Relaxed structures from a DFT study of these cases:
- bulk polar (Pca21) HfO2; stress-free
- bulk rock-salt TaC; stress-free
- a shorted capacitor of polar (Pca21) HfO2 (001) between C-ended TaC(111) electrodes; 8 cation planes thick, rock-salt TaC strained to fit the film, single domain

They can include metastable forms, forms that only their symmetry keeps from distorting, and reference structures, such as a clean host or a free molecule. Many lattices were held, and may come from another functional. Learned potentials proposed many of the starting structures, and made any amorphous part.

A periodic stack of film and electrode (40 C, 48 Hf, 96 O and 30 Ta atoms), relaxed in r2SCAN+rVV10 with its third lattice vector free:
214
Lattice="5.2214 0 0 0 15.0354 0 2.3507 -0.5842 29.3841" pbc="T T T"
Hf 2.512 7.526 0.038
Hf 4.916 10.014 0.012
Hf 4.922 0.039 0.051
Hf 2.305 12.661 0.235
O 0.801 1.628 0.583
O 3.476 5.903 0.653
O 0.82 6.535 0.661
O 3.405 1.155 0.87
O 3.375 11.053 0.892
O 0.705 11.531 0.851
O 4.103 3.615 1.031
O 1.476 3.963 1.056
O 1.314 8.973 1.091
O 3.987 8.572 1.21
O 3.928 13.649 1.277
O 1.276 14.102 1.345
Hf 5.376 2.577 2.418
Hf 2.818 4.954 2.428
Hf 5.396 7.601 2.477
Hf 2.731 9.953 2.543
Hf 2.75 -0.037 2.599
Hf 5.314 12.641 2.611
O 4.542 5.908 3.138
O 1.957 6.664 3.098
O 4.548 0.901 3.207
O 1.872 1.649 3.179
O 1.881 11.674 3.217
O 4.47 10.928 3.267
O 3.82 3.544 3.634
O 1.204 3.992 3.641
O 3.819 8.564 3.734
O 1.193 8.987 3.707
O 3.802 13.599 3.799
O 1.2 14 3.82
Hf 2.412 2.632 4.991
Hf 5.037 4.929 4.978
Hf 2.421 7.601 5.019
Hf 5.028 -0.059 5.078
Hf 5.01 9.925 5.052
Hf 2.403 12.622 5.082
O 3.24 0.888 5.65
O 3.258 5.87 5.6
O 0.643 6.662 5.604
O 0.664 1.659 5.671
O 3.254 10.893 5.703
O 0.639 11.66 5.701
O 3.963 3.546 6.206
O 1.353 4 6.22
O 3.952 8.543 6.272
O 1.346 8.989 6.251
O 3.954 13.581 6.298
O 1.342 14.004 6.31
Hf 2.76 -0.071 7.55
Hf 5.376 2.627 7.521
Hf 2.775 4.944 7.516
Hf 5.386 7.602 7.544
Hf 2.755 9.92 7.553
Hf 5.366 12.622 7.565
O 1.921 1.66 8.147
O 4.568 5.846 8.072
O 1.964 6.702 8.072
O 4.539 0.875 8.153
O 4.52 10.894 8.184
O 1.917 11.667 8.193
O 3.847 3.542 8.741
O 1.225 4.003 8.756
O 3.833 8.551 8.797
O 1.234 9.006 8.78
O 3.828 13.581 8.803
O 1.221 14.007 8.808
Hf 5.023 -0.081 10.048
Hf 2.415 2.634 10.01
Hf 5.012 4.955 10.047
Hf 5.019 9.91 10.043
Hf 2.397 7.598 10.069
Hf 2.411 12.632 10.058
O 3.164 5.787 10.446
O 5.771 6.774 10.445
O 5.862 1.662 10.613
O 3.241 0.87 10.669
O 3.261 10.904 10.693
O 5.851 11.674 10.69
O 3.906 3.512 11.255
O 1.342 3.991 11.273
O 3.946 8.561 11.318
O 1.29 9.041 11.301
O 3.951 13.575 11.312
O 1.345 14.009 11.326
Hf 2.783 -0.044 12.544
Hf 5.37 2.627 12.461
Hf 2.796 4.983 12.51
Hf 5.396 7.552 12.537
Hf 2.755 9.902 12.522
Hf 5.365 12.596 12.532
O 4.706 5.67 12.63
O 2.089 6.869 12.661
O 4.623 0.822 13.1
O 1.916 1.69 13.129
O 1.949 11.688 13.159
O 4.506 10.882 13.252
O 3.931 3.453 13.791
O 1.202 3.991 13.787
O 3.805 8.542 13.842
O 1.298 9.065 13.846
O 3.882 13.543 13.826
O 1.262 14.018 13.843
O 3.059 5.626 14.692
O 5.652 6.859 14.728
Hf 5.024 -0.062 15.006
Hf 2.37 2.769 14.96
Hf 4.974 4.97 14.972
Hf 2.354 7.487 14.973
Hf 4.979 9.755 15.036
Hf 2.386 12.612 14.985
O 3.27 0.93 15.304
O 5.961 11.504 15.546
O 6.15 1.442 15.878
O 3.479 11.105 15.95
O 3.743 13.706 16.319
O 3.795 3.456 16.359
O 6.487 3.979 16.427
O 6.408 8.977 16.404
O 6.36 13.838 16.394
O 3.86 8.484 16.477
O 4.564 5.758 16.907
O 1.959 6.628 16.897
Hf 2.495 0.288 17.074
Hf 4.999 12.325 17.127
Hf 5.184 2.65 17.639
Hf 2.824 4.96 17.576
Hf 5.446 7.425 17.554
Hf 2.614 9.767 17.63
O 4.302 0.914 17.741
O 1.684 11.664 18.02
O 4.517 10.506 18.08
O 1.874 1.995 18.178
C 3.13 13.982 19.091
C 4.121 3.691 19.344
C 1.559 8.467 19.278
C 4.259 9.987 19.346
C 4.192 13.129 19.263
C 1.873 14.448 19.335
C 1.577 5.259 19.413
C 4.191 6.875 19.375
C 1.643 11.424 19.379
C 6.721 2.144 19.475
Ta 5.136 5.39 20.546
Ta 2.484 6.898 20.464
Ta 5.086 8.398 20.553
Ta 2.479 9.949 20.605
Ta 2.566 3.87 20.701
Ta 5.124 11.496 20.691
Ta 5.236 14.453 20.728
Ta 5.153 2.417 20.802
Ta 2.514 0.89 20.947
Ta 2.529 12.925 20.859
C 5.975 6.855 21.9
C 3.341 8.38 21.9
C 5.941 9.917 21.932
C 3.35 5.36 21.973
C 3.361 11.391 22.025
C 5.971 12.97 22.046
C 6.024 0.903 22.126
C 3.382 2.406 22.132
C 5.956 3.86 22.058
C 3.453 14.406 22.09
Ta 4.171 6.855 23.239
Ta 6.815 8.358 23.2
Ta 4.221 9.899 23.249
Ta 6.795 5.388 23.328
Ta 6.831 11.412 23.318
Ta 4.285 0.865 23.43
Ta 4.232 12.892 23.374
Ta 6.844 14.414 23.397
Ta 6.844 2.389 23.474
Ta 4.205 3.851 23.478
C 5.081 8.362 24.536
C 2.463 9.891 24.536
C 2.52 6.858 24.592
C 5.11 11.348 24.627
C 5.129 5.38 24.709
C 2.486 12.842 24.703
C 5.183 14.409 24.728
C 2.547 0.903 24.773
C 5.129 2.429 24.833
C 2.505 3.912 24.825
Ta 3.329 8.399 25.766
Ta 6.038 6.881 25.904
Ta 5.963 9.79 25.875
Ta 3.427 14.341 25.903
Ta 3.363 11.267 25.982
Ta 5.971 12.83 25.962
Ta 6.059 0.962 26.122
Ta 3.497 5.425 26.147
Ta 3.463 2.378 26.243
Ta 6.065 3.928 26.261
C 4.244 7.1 27.216
C 4.981 8.342 27.242
O 7.023 14.487 27.157
O 2.453 9.501 27.28
C 4.998 11.298 27.35
C 6.848 5.493 27.376
C 4.252 0.788 27.454
C 6.767 2.364 27.478
C 4.153 3.914 27.5
C 4.611 -0.527 27.644
C 2.269 12.049 27.636
C 6.217 11.563 27.803
O 6.643 6.694 27.997
O 5.339 8.809 28.471
O 2.864 12.794 28.567
O 5.233 13.868 28.594
Hf 4.89 2.095 29.236
Hf 7.55 4.324 29.222
